Relaxed surfaces of Zr3N (R-3c)

Miller indices refer to the conventional cell with roughly a = 5.7 Å, c = 15.7 Å. A slab's termination, or an adsorbate's site, needn't be the most stable one. Unless it was free, the lattice is the bulk crystal's, which may come from another functional.

A (11-23) slab with H added as an adsorbate (1 H, 16 N and 48 Zr atoms), relaxed in RPBE with the first 33 atoms held:
65
Lattice="9.883 0 0 -3.2943 11.9936 0 0 0 25.0377" pbc="T T F"
N 6.54 5.28 7.175
Zr 6.596 7.307 7.301
N -1.644 8.774 7.343
Zr 4.95 1.019 7.422
Zr 8.346 1.128 7.409
Zr 1.694 1.16 7.45
N 0.015 2.665 7.376
Zr 3.13 7.08 7.436
Zr -0.051 7.17 7.495
Zr 8.303 4.282 7.722
Zr 4.871 4.232 7.751
Zr 1.485 4.341 7.784
Zr 3.326 10.323 7.795
Zr -0.117 10.353 7.79
Zr 6.725 10.429 7.85
N 3.316 0.391 8.784
N 1.571 6.375 8.798
Zr -0.065 2.43 9.815
Zr 3.365 2.445 9.769
Zr 6.597 2.473 9.843
Zr -1.742 8.455 9.787
Zr 1.676 8.469 9.767
Zr 4.907 8.485 9.816
N 4.97 4.091 9.96
N 3.302 10.082 9.993
Zr 3.27 5.646 10.123
Zr 1.655 11.639 10.142
Zr 6.505 5.744 10.202
Zr 0.051 5.653 10.302
Zr -1.542 11.709 10.291
Zr 4.857 11.718 10.276
N 6.566 7.734 11.238
N 8.259 1.767 11.3
Zr 4.891 3.854 12.237
Zr 3.182 9.785 12.242
Zr 8.32 3.757 12.341
Zr 6.673 9.774 12.27
Zr 1.673 3.854 12.418
Zr -0.005 9.856 12.386
N -0.026 5.41 12.578
N -1.652 11.417 12.552
Zr 0.033 1.016 12.72
Zr -1.654 7.026 12.693
Zr 5.005 7.075 12.723
Zr 3.271 1.033 12.77
Zr 6.683 1.048 12.751
Zr 1.581 7.051 12.767
N 3.369 3.127 13.744
N 1.626 9.1 13.759
Zr -1.698 11.147 14.739
Zr 1.77 11.149 14.739
Zr 4.809 11.059 14.667
Zr 3.456 5.162 14.755
Zr 6.522 5.225 14.814
Zr 0.067 5.27 14.787
Zr 4.992 2.335 15.04
Zr 1.814 2.414 15.108
Zr 3.256 8.349 15.088
Zr -0.018 8.499 15.098
N 6.585 0.725 15.192
Zr 8.236 2.181 15.235
N 4.92 6.849 15.158
Zr 6.502 8.36 15.157
N 8.28 4.212 15.351
H -1.718 9.402 16.052

A (11-23) slab with H added as an adsorbate (1 H, 16 N and 48 Zr atoms), relaxed in RPBE with the first 33 atoms held:
65
Lattice="9.883 0 0 -3.2943 11.9936 0 0 0 25.0377" pbc="T T F"
N 6.54 5.28 7.175
Zr 6.596 7.307 7.301
N -1.644 8.774 7.343
Zr 4.95 1.019 7.422
Zr 8.346 1.128 7.409
Zr 1.694 1.16 7.45
N 0.015 2.665 7.376
Zr 3.13 7.08 7.436
Zr -0.051 7.17 7.495
Zr 8.303 4.282 7.722
Zr 4.871 4.232 7.751
Zr 1.485 4.341 7.784
Zr 3.326 10.323 7.795
Zr -0.117 10.353 7.79
Zr 6.725 10.429 7.85
N 3.316 0.391 8.784
N 1.571 6.375 8.798
Zr -0.065 2.43 9.815
Zr 3.365 2.445 9.769
Zr 6.597 2.473 9.843
Zr -1.742 8.455 9.787
Zr 1.676 8.469 9.767
Zr 4.907 8.485 9.816
N 4.97 4.091 9.96
N 3.302 10.082 9.993
Zr 3.27 5.646 10.123
Zr 1.655 11.639 10.142
Zr 6.505 5.744 10.202
Zr 0.051 5.653 10.302
Zr -1.542 11.709 10.291
Zr 4.857 11.718 10.276
N 6.566 7.734 11.238
N 8.259 1.767 11.3
Zr 4.888 3.849 12.238
Zr 3.2 9.79 12.252
Zr 6.67 9.778 12.254
Zr 8.319 3.756 12.352
Zr 1.67 3.857 12.416
Zr -0.014 9.855 12.403
N -1.658 11.414 12.548
N -0.025 5.414 12.578
Zr 0.034 1.016 12.72
Zr 6.687 1.042 12.75
Zr -1.656 7.027 12.68
Zr 5.005 7.072 12.716
Zr 3.265 1.031 12.773
Zr 1.581 7.056 12.77
N 3.367 3.127 13.744
N 1.638 9.112 13.72
Zr 3.452 5.167 14.749
Zr 4.816 11.073 14.687
Zr -1.694 11.165 14.743
Zr 6.508 5.233 14.803
Zr 0.073 5.277 14.786
Zr 1.776 11.114 14.776
Zr 4.987 2.318 15.043
Zr 1.803 2.421 15.099
Zr 3.229 8.342 15.131
Zr 6.476 8.382 15.122
Zr 0.031 8.491 15.119
N 6.581 0.717 15.195
Zr 8.225 2.192 15.227
N 4.916 6.856 15.155
N 8.275 4.222 15.303
H 1.655 9.385 16.22

A (11-23) slab with OH added as an adsorbate (1 H, 16 N, 1 O and 48 Zr atoms), relaxed in RPBE with the first 33 atoms held:
66
Lattice="9.883 0 0 -3.2943 11.9936 0 0 0 25.0377" pbc="T T F"
N 6.54 5.28 7.175
Zr 6.596 7.307 7.301
N -1.644 8.774 7.343
Zr 4.95 1.019 7.422
Zr 8.346 1.128 7.409
Zr 1.694 1.16 7.45
N 0.015 2.665 7.376
Zr 3.13 7.08 7.436
Zr -0.051 7.17 7.495
Zr 8.303 4.282 7.722
Zr 4.871 4.232 7.751
Zr 1.485 4.341 7.784
Zr 3.326 10.323 7.795
Zr -0.117 10.353 7.79
Zr 6.725 10.429 7.85
N 3.316 0.391 8.784
N 1.571 6.375 8.798
Zr -0.065 2.43 9.815
Zr 3.365 2.445 9.769
Zr 6.597 2.473 9.843
Zr -1.742 8.455 9.787
Zr 1.676 8.469 9.767
Zr 4.907 8.485 9.816
N 4.97 4.091 9.96
N 3.302 10.082 9.993
Zr 3.27 5.646 10.123
Zr 1.655 11.639 10.142
Zr 6.505 5.744 10.202
Zr 0.051 5.653 10.302
Zr -1.542 11.709 10.291
Zr 4.857 11.718 10.276
N 6.566 7.734 11.238
N 8.259 1.767 11.3
Zr 4.889 3.85 12.235
Zr 3.187 9.787 12.24
Zr 8.32 3.762 12.323
Zr 6.668 9.771 12.283
Zr 1.672 3.852 12.413
Zr -0.009 9.853 12.393
N -0.025 5.41 12.575
N -1.659 11.423 12.551
Zr 0.03 1.022 12.722
Zr 6.683 1.054 12.75
Zr -1.653 7.028 12.711
Zr 5.005 7.063 12.721
Zr 3.273 1.038 12.763
Zr 1.584 7.046 12.766
N 3.365 3.126 13.742
N 1.638 9.099 13.745
Zr 1.772 11.145 14.727
Zr 4.79 11.067 14.666
Zr -1.681 11.16 14.721
Zr 3.451 5.159 14.754
Zr 6.523 5.198 14.819
Zr 0.065 5.26 14.784
Zr 4.985 2.328 15.04
Zr 1.805 2.409 15.1
Zr 3.264 8.352 15.09
Zr 0.033 8.484 15.121
N 6.583 0.729 15.191
Zr 8.229 2.194 15.242
N 4.924 6.831 15.154
Zr 6.489 8.332 15.18
N 8.283 4.222 15.411
O -1.724 9.326 16.297
H -1.681 9.556 17.241

A (11-23) slab with OH added as an adsorbate (1 H, 16 N, 1 O and 48 Zr atoms), relaxed in RPBE with the first 33 atoms held:
66
Lattice="9.883 0 0 -3.2943 11.9936 0 0 0 25.0377" pbc="T T F"
N 6.54 5.28 7.175
Zr 6.596 7.307 7.301
N -1.644 8.774 7.343
Zr 4.95 1.019 7.422
Zr 8.346 1.128 7.409
Zr 1.694 1.16 7.45
N 0.015 2.665 7.376
Zr 3.13 7.08 7.436
Zr -0.051 7.17 7.495
Zr 8.303 4.282 7.722
Zr 4.871 4.232 7.751
Zr 1.485 4.341 7.784
Zr 3.326 10.323 7.795
Zr -0.117 10.353 7.79
Zr 6.725 10.429 7.85
N 3.316 0.391 8.784
N 1.571 6.375 8.798
Zr -0.065 2.43 9.815
Zr 3.365 2.445 9.769
Zr 6.597 2.473 9.843
Zr -1.742 8.455 9.787
Zr 1.676 8.469 9.767
Zr 4.907 8.485 9.816
N 4.97 4.091 9.96
N 3.302 10.082 9.993
Zr 3.27 5.646 10.123
Zr 1.655 11.639 10.142
Zr 6.505 5.744 10.202
Zr 0.051 5.653 10.302
Zr -1.542 11.709 10.291
Zr 4.857 11.718 10.276
N 6.566 7.734 11.238
N 8.259 1.767 11.3
Zr 4.893 3.848 12.236
Zr 8.316 3.76 12.338
Zr 3.187 9.786 12.259
Zr 6.675 9.783 12.252
Zr 1.672 3.859 12.42
Zr -0.014 9.864 12.415
N -1.653 11.422 12.543
N -0.024 5.409 12.577
Zr 0.039 1.026 12.707
Zr 6.686 1.042 12.742
Zr -1.661 7.014 12.677
Zr 5.006 7.069 12.715
Zr 3.267 1.036 12.771
Zr 1.57 7.056 12.799
N 3.374 3.125 13.744
N 1.63 9.116 13.76
Zr 4.831 11.073 14.643
Zr 3.459 5.154 14.748
Zr -1.736 11.177 14.735
Zr 6.52 5.237 14.805
Zr 0.058 5.268 14.789
Zr 1.78 11.133 14.785
Zr 4.996 2.313 15.04
Zr 1.815 2.413 15.103
N 4.916 6.854 15.145
Zr 6.492 8.395 15.12
Zr -0.041 8.476 15.116
N 6.592 0.713 15.191
Zr 8.238 2.185 15.225
Zr 3.267 8.324 15.156
N 8.269 4.213 15.347
O 1.631 9.292 16.408
H 1.595 9.434 17.367

A (11-23) slab (16 N and 48 Zr atoms), relaxed in RPBE with the first 33 atoms held:
64
Lattice="9.883 0 0 -3.2943 11.9936 0 0 0 25.0377" pbc="T T F"
N 6.54 5.28 7.175
Zr 6.596 7.307 7.301
N -1.644 8.774 7.343
Zr 4.95 1.019 7.422
Zr 8.346 1.128 7.409
Zr 1.694 1.16 7.45
N 0.015 2.665 7.376
Zr 3.13 7.08 7.436
Zr -0.051 7.17 7.495
Zr 8.303 4.282 7.722
Zr 4.871 4.232 7.751
Zr 1.485 4.341 7.784
Zr 3.326 10.323 7.795
Zr -0.117 10.353 7.79
Zr 6.725 10.429 7.85
N 3.316 0.391 8.784
N 1.571 6.375 8.798
Zr -0.065 2.43 9.815
Zr 3.365 2.445 9.769
Zr 6.597 2.473 9.843
Zr -1.742 8.455 9.787
Zr 1.676 8.469 9.767
Zr 4.907 8.485 9.816
N 4.97 4.091 9.96
N 3.302 10.082 9.993
Zr 3.27 5.646 10.123
Zr 1.655 11.639 10.142
Zr 6.505 5.744 10.202
Zr 0.051 5.653 10.302
Zr -1.542 11.709 10.291
Zr 4.857 11.718 10.276
N 6.566 7.734 11.238
N 8.259 1.767 11.3
Zr 4.89 3.848 12.236
Zr 3.189 9.785 12.247
Zr 6.674 9.776 12.262
Zr 8.318 3.752 12.358
Zr 1.671 3.855 12.411
Zr -0.009 9.854 12.396
N -1.654 11.412 12.546
N -0.029 5.41 12.576
Zr 0.033 1.014 12.72
Zr -1.656 7.03 12.692
Zr 5.005 7.072 12.721
Zr 3.267 1.032 12.77
Zr 6.684 1.042 12.751
Zr 1.577 7.058 12.765
N 3.369 3.125 13.738
N 1.624 9.109 13.753
Zr 1.763 11.14 14.749
Zr 4.805 11.061 14.686
Zr -1.679 11.175 14.744
Zr 3.452 5.159 14.751
Zr 6.515 5.221 14.811
Zr 0.073 5.269 14.781
Zr 4.991 2.327 15.043
Zr 1.808 2.421 15.099
Zr 3.245 8.34 15.089
Zr 6.479 8.374 15.128
Zr -0.012 8.48 15.114
N 6.583 0.724 15.195
Zr 8.235 2.181 15.233
N 4.923 6.837 15.16
N 8.281 4.209 15.309
